Relaxed surfaces of Hf3Sc2N4 (C2/m)

Miller indices refer to the conventional cell with roughly a = 10.6 Å, b = 3.2 Å, c = 7.8 Å, beta = 119.5°. A slab's termination, or an adsorbate's site, needn't be the most stable one. Unless it was free, the lattice is the bulk crystal's, which may come from another functional.

A (31-2) slab (15 Hf, 20 N and 10 Sc atoms), relaxed in r2SCAN:
45
Lattice="7.0692 0 0 -0.0725 7.182 0 0 0 24.2299" pbc="T T F"
N 3.507 3.644 7.529
Hf 5.541 4.425 7.546
N 0.626 5.053 7.543
N 4.889 6.462 7.459
N 2.088 0.703 7.592
Sc 4.161 1.428 7.622
Sc 1.437 2.937 7.637
Hf 2.773 5.742 7.696
Hf -0.034 7.089 7.675
N 4.218 1.444 9.815
N 1.377 2.857 9.841
N 2.743 5.767 9.805
Hf 4.875 6.488 9.785
N -0.066 7.177 9.825
Hf 2.119 0.732 9.868
Hf 6.349 2.095 9.884
Sc 3.491 3.593 9.862
Sc 0.662 5.022 9.888
Hf 4.208 1.482 12.031
Sc 0.011 0.004 12.117
N 2.103 0.737 12.092
N 6.334 2.151 12.114
Hf 1.376 2.869 12.115
N 3.486 3.588 12.116
N 0.648 5.002 12.138
Sc 2.74 5.735 12.113
Hf 5.612 4.257 12.199
Sc 2.089 0.716 14.342
Hf 3.472 3.644 14.346
Sc 6.329 2.146 14.368
N 1.374 2.882 14.389
N 5.602 4.295 14.415
Hf 0.632 5.007 14.362
N 2.744 5.744 14.405
Hf 4.872 6.433 14.445
N -0.065 7.154 14.425
Hf 6.975 7.179 16.534
Sc 1.314 2.802 16.593
Sc 5.659 4.311 16.608
N 0.663 5.036 16.638
Hf 2.713 5.832 16.555
N 2.125 0.686 16.687
Hf 4.279 1.314 16.684
N 6.313 2.095 16.701
N 4.858 6.459 16.771

A (101) slab (15 Hf, 20 N and 10 Sc atoms), relaxed in r2SCAN:
45
Lattice="3.2166 0 0 0 16.0833 0 0 0 23.9931" pbc="T T F"
N 1.608 4.706 7.482
N 1.608 8.036 7.534
N 1.608 11.165 7.504
N 1.608 14.538 7.458
Hf 0 3.302 7.581
Sc 0 6.483 7.597
Hf 0 9.636 7.644
Sc 0 12.794 7.645
Hf 0 15.922 7.589
N 0 3.231 9.698
N 0 6.38 9.739
N 0 9.618 9.735
Sc 1.608 1.566 9.82
Hf 1.608 4.825 9.799
Sc 1.608 8.007 9.799
Hf 1.608 11.171 9.811
Hf 1.608 14.522 9.772
N 0 16.079 9.75
Sc 0 3.193 11.942
N 1.608 1.551 12.006
N 1.608 4.761 11.986
Hf 0 6.312 12
Hf 0 9.725 11.993
N 1.608 11.277 12.007
N 1.608 14.487 11.987
Hf 0 16.06 11.997
Sc 0 12.845 12.051
Hf 1.608 1.515 14.221
Hf 1.608 4.866 14.182
Sc 1.608 8.03 14.194
Hf 1.608 11.212 14.194
Sc 1.608 14.472 14.173
N 0 16.042 14.243
N 0 6.419 14.258
N 0 9.657 14.255
N 0 12.806 14.295
Sc 0 3.243 16.348
Hf 0 6.402 16.349
Hf 0 0.115 16.405
Sc 0 9.554 16.396
Hf 0 12.735 16.412
N 1.608 1.5 16.535
N 1.608 4.872 16.489
N 1.608 8.002 16.459
N 1.608 11.332 16.511

A (001) slab (6 Hf, 8 N and 4 Sc atoms), relaxed in r2SCAN:
18
Lattice="3.2166 0 0 -1.6083 5.3205 0 0 0 27.0662" pbc="T T F"
Hf 0 2.877 7.584
N 1.608 4.218 8.123
Sc 1.608 0.369 8.777
N 0 1.915 9.428
Hf 1.608 3.341 10.207
N 0 4.778 10.797
Sc 0 0.937 11.456
N 1.608 2.367 12.178
Hf 0 3.766 12.83
Hf 1.608 1.554 14.236
N 0 2.954 14.888
Sc 1.608 4.383 15.611
N 1.608 0.543 16.269
Hf 0 1.979 16.859
N 1.608 3.405 17.638
Sc 0 4.951 18.289
N 0 1.103 18.943
Hf 1.608 2.444 19.482

A (201) slab (12 Hf, 16 N and 8 Sc atoms), relaxed in r2SCAN:
36
Lattice="3.2166 0 0 1.6083 11.473 0 0 0 26.8562" pbc="T T F"
Hf 3.217 1.034 7.589
N 3.217 11.117 7.75
Sc 1.608 9.536 8.26
N 3.217 7.94 8.447
Hf 1.608 6.482 8.853
N 3.217 4.946 9.065
Sc 1.608 3.378 9.286
N 3.217 1.734 9.599
Hf 1.608 0.19 9.985
Hf 3.217 8.39 10.703
N 1.608 6.849 10.92
Sc 3.217 5.288 11.249
N 1.608 3.682 11.521
Hf 3.217 2.151 11.816
N 1.608 0.6 12.142
Sc 1.608 10.472 12.546
N 3.217 8.913 12.848
Hf 1.608 7.412 13.115
Hf 1.608 4.056 13.742
N 3.217 2.555 14.008
Sc 1.608 0.996 14.31
N 1.608 10.868 14.715
Hf 3.217 9.317 15.04
N 1.608 7.786 15.336
Sc 3.217 6.18 15.607
N 1.608 4.619 15.937
Hf 3.217 3.077 16.153
Hf 1.608 11.278 16.871
N 3.217 9.734 17.258
Sc 1.608 8.09 17.57
N 3.217 6.522 17.791
Hf 1.608 4.986 18.003
N 3.217 3.528 18.409
Sc 1.608 1.932 18.596
N 3.217 0.351 19.106
Hf 3.217 10.434 19.268

A (20-1) slab (9 Hf, 12 N and 6 Sc atoms), relaxed in r2SCAN:
27
Lattice="3.2166 0 0 1.6083 6.8839 0 0 0 29.5902" pbc="T T F"
Sc 3.217 2.286 7.614
N 3.217 4.336 8.174
Hf 3.217 6.424 8.531
N 1.608 1.832 9.012
Hf 1.608 3.978 9.592
N 1.608 6.157 10.064
Hf 3.217 1.435 10.508
N 3.217 3.602 11.146
Sc 3.217 5.743 11.668
Sc 1.608 3.249 12.71
N 1.608 5.401 13.261
Hf 3.217 0.662 13.84
N 3.217 2.852 14.267
Hf 3.217 5.021 14.795
N 1.608 0.306 15.323
Hf 1.608 2.497 15.751
N 1.608 4.641 16.329
Sc 1.608 6.794 16.88
Sc 3.217 4.299 17.923
N 3.217 6.441 18.444
Hf 1.608 1.724 19.083
N 1.608 3.886 19.526
Hf 1.608 6.065 19.998
N 3.217 1.327 20.579
Hf 3.217 3.619 21.059
N 3.217 5.706 21.416
Sc 1.608 0.872 21.976

A (20-5) slab (21 Hf, 28 N and 14 Sc atoms), relaxed in r2SCAN:
63
Lattice="3.2166 0 0 -1.6083 23.6281 0 0 0 29.4619" pbc="T T F"
Hf 0 4.295 7.689
N 1.608 5.5 8.452
Hf 1.608 9.565 9.079
N 0 3.074 9.249
Sc 0 6.812 9.483
N 0 10.705 9.983
Hf 1.608 4.195 10.293
N 1.608 8.12 10.565
Hf 0 14.704 10.644
Sc 0 1.623 10.811
Sc 1.608 11.932 11.024
N 0 5.42 11.219
N 1.608 15.805 11.54
Hf 0 9.266 11.727
N 1.608 2.673 11.834
N 0 13.235 12.107
Hf 1.608 19.808 12.142
Sc 1.608 6.623 12.244
Sc 0 17.053 12.616
N 1.608 10.471 12.7
Hf 0 3.845 12.902
N 0 20.909 13.014
Hf 1.608 14.37 13.288
N 0 7.769 13.351
Hf 1.608 1.305 13.557
N 1.608 18.287 13.643
Sc 0 11.694 13.737
Sc 1.608 22.132 14.122
N 0 15.578 14.298
Hf 1.608 8.915 14.374
N 0 2.451 14.609
Hf 0 19.462 14.731
N 1.608 12.846 14.853
Hf 0 6.382 15.088
N 0 23.347 15.164
Sc 1.608 16.793 15.34
Sc 1.608 3.603 15.725
N 1.608 20.638 15.819
Hf 0 13.992 15.905
N 1.608 7.527 16.111
Hf 0 0.926 16.174
N 0 18.016 16.448
Hf 1.608 11.451 16.56
N 0 4.825 16.762
Sc 0 21.872 16.846
Sc 0 8.674 17.218
Hf 1.608 19.117 17.32
N 1.608 2.062 17.355
N 0 12.623 17.628
Hf 1.608 6.031 17.735
N 1.608 23.12 17.921
N 1.608 9.877 18.243
Sc 0 3.365 18.438
Sc 1.608 13.673 18.651
Hf 1.608 0.592 18.818
N 0 7.176 18.897
Hf 0 11.101 19.169
N 1.608 4.592 19.479
Sc 1.608 8.485 19.979
N 1.608 12.222 20.213
Hf 0 5.731 20.383
N 0 9.797 21.01
Hf 1.608 11.002 21.773

A (31-1) slab (15 Hf, 20 N and 10 Sc atoms), relaxed in r2SCAN:
45
Lattice="7.0692 0 0 2.1229 6.8615 0 0 0 26.5375" pbc="T T F"
Hf 7.561 4.551 7.516
N 7.602 6.568 7.774
Sc 5.592 1.905 8.1
N 5.674 4.3 8.227
Hf 5.654 6.507 8.691
N 3.58 1.864 8.803
Sc 3.63 4.162 9.006
N 3.588 6.439 9.235
Hf 1.491 1.737 9.452
Hf 8.565 6.339 9.758
N 6.398 1.735 10.119
Sc 6.393 3.999 10.438
N 6.397 6.288 10.634
Hf 4.31 1.663 10.916
N 4.298 3.905 11.139
Sc 4.306 6.184 11.423
N 2.17 1.6 11.578
Hf 2.213 3.792 11.901
Hf 7.116 1.576 12.219
N 7.148 3.774 12.539
Sc 7.134 6.025 12.785
N 5.034 1.441 13.002
Hf 5.034 3.693 13.269
N 5.035 5.946 13.536
Sc 2.935 1.361 13.753
N 2.92 3.612 13.998
Hf 2.952 5.81 14.319
Hf 7.856 3.594 14.636
N 7.899 5.786 14.959
Sc 5.763 1.203 15.115
N 5.771 3.481 15.398
Hf 5.759 5.724 15.621
N 3.672 1.098 15.904
Sc 3.676 3.387 16.099
N 3.671 5.652 16.418
Hf 1.504 1.047 16.779
Hf 8.578 5.65 17.085
N 6.481 0.947 17.302
Sc 6.439 3.224 17.532
N 6.489 5.523 17.734
Hf 4.415 0.879 17.847
N 4.395 3.086 18.311
Sc 4.477 5.481 18.438
N 2.467 0.819 18.764
Hf 2.508 2.835 19.022

A (11-1) slab (12 Hf, 16 N and 8 Sc atoms), relaxed in r2SCAN:
36
Lattice="5.5582 0 0 -0.8385 7.0193 0 0 0 26.2379" pbc="T T F"
Sc 4.495 2.056 7.641
N 3.62 3.959 7.88
Hf 2.864 5.923 8.092
N 2.835 1.029 8.401
Hf 1.952 3.096 8.821
N 1.097 5.136 8.946
Hf 1.097 0.138 9.221
N 0.042 2.126 9.539
Sc 4.754 4.163 9.832
Sc 3.75 1.185 10.508
N 2.807 3.179 10.751
Hf 1.893 5.215 11.065
N 1.857 0.22 11.325
Hf 0.956 2.242 11.636
N 0.07 4.267 11.932
Hf -0.749 6.308 12.267
N 4.698 1.288 12.538
Sc 3.763 3.272 12.81
Sc 2.792 0.355 13.428
N 1.857 2.339 13.7
Hf 0.907 4.338 13.971
N 0.088 6.379 14.306
Hf 0.041 1.385 14.602
N 4.698 3.407 14.913
Hf 3.824 5.431 15.173
N 3.748 0.448 15.487
Sc 2.805 2.442 15.73
Sc 0.962 6.483 16.406
N 0.955 1.501 16.699
Hf -0.101 3.488 17.017
N 4.62 5.51 17.292
Hf 4.603 0.53 17.417
N 3.72 2.597 17.837
Hf 2.853 4.723 18.146
N 2.096 6.687 18.358
Sc 2.06 1.57 18.597

A (10-2) slab (18 Hf, 24 N and 12 Sc atoms), relaxed in r2SCAN:
54
Lattice="3.2166 0 0 0 18.5914 0 0 0 29.9268" pbc="T T F"
Hf 0 4.659 7.674
N 1.608 5.801 8.531
N 0 3.319 9.133
Hf 1.608 9.799 9.478
Sc 0 7.025 9.664
Hf 1.608 4.353 10.262
N 0 10.865 10.475
Sc 0 1.749 10.576
N 1.608 8.241 10.845
N 0 5.499 11.283
Hf 0 14.808 11.459
Sc 1.608 12.001 11.607
N 1.608 2.716 11.677
Hf 0 9.289 12.095
Sc 1.608 6.617 12.401
N 1.608 15.817 12.441
Hf 0 3.799 12.836
N 0 13.214 12.791
N 1.608 10.411 13.162
Hf 1.608 1.223 13.29
N 0 7.668 13.597
Sc 0 16.987 13.62
Hf 1.608 14.249 14.063
Sc 0 11.546 14.292
N 0 2.273 14.431
Hf 1.608 8.727 14.707
N 1.608 18.091 14.757
Hf 0 6.146 15.22
N 0 15.373 15.169
N 1.608 12.6 15.496
Sc 1.608 3.327 15.635
Hf 0 0.624 15.864
N 1.608 7.205 16.33
Sc 1.608 16.477 16.307
Hf 0 13.65 16.637
N 0 4.462 16.765
N 1.608 1.659 17.136
Hf 1.608 11.074 17.091
Sc 0 8.256 17.526
N 0 17.648 17.486
Hf 1.608 5.584 17.832
N 0 12.157 18.249
Sc 0 2.872 18.32
Hf 1.608 0.065 18.468
N 1.608 9.374 18.644
N 0 6.632 19.081
Sc 1.608 13.124 19.351
N 1.608 4.008 19.452
Hf 0 10.52 19.664
Sc 1.608 7.848 20.263
Hf 0 5.074 20.449
N 1.608 11.554 20.794
N 0 9.072 21.396
Hf 1.608 10.214 22.252

A (20-3) slab (12 Hf, 16 N and 8 Sc atoms), relaxed in r2SCAN:
36
Lattice="3.2166 0 0 -1.6083 13.7698 0 0 0 27.884" pbc="T T F"
Hf 0 5.223 7.615
N 1.608 6.257 8.664
N 0 3.699 8.878
Sc 0 7.288 9.915
Sc 0 1.942 10.085
Hf 1.608 4.569 10.141
Hf 1.608 10.101 10.203
N 1.608 2.74 11.31
N 0 5.558 11.316
N 1.608 8.35 11.298
N 0 10.967 11.316
Hf 0 3.646 12.609
Sc 1.608 6.504 12.566
Sc 1.608 11.958 12.644
Hf 1.608 1.029 12.698
Hf 0 9.196 12.709
N 0 7.37 13.912
N 0 12.897 13.926
N 0 1.906 13.973
N 1.608 10.148 13.958
Hf 0 0.08 15.175
Hf 1.608 8.247 15.187
Sc 0 11.087 15.24
Sc 1.608 2.772 15.318
Hf 0 5.629 15.275
N 1.608 0.926 16.586
N 0 3.718 16.568
N 1.608 6.535 16.574
N 1.608 12.078 16.568
Hf 1.608 4.707 17.743
Hf 0 12.945 17.681
Sc 0 7.333 17.8
Sc 0 1.988 17.969
N 0 5.576 19.006
N 1.608 3.019 19.22
Hf 0 4.053 20.269
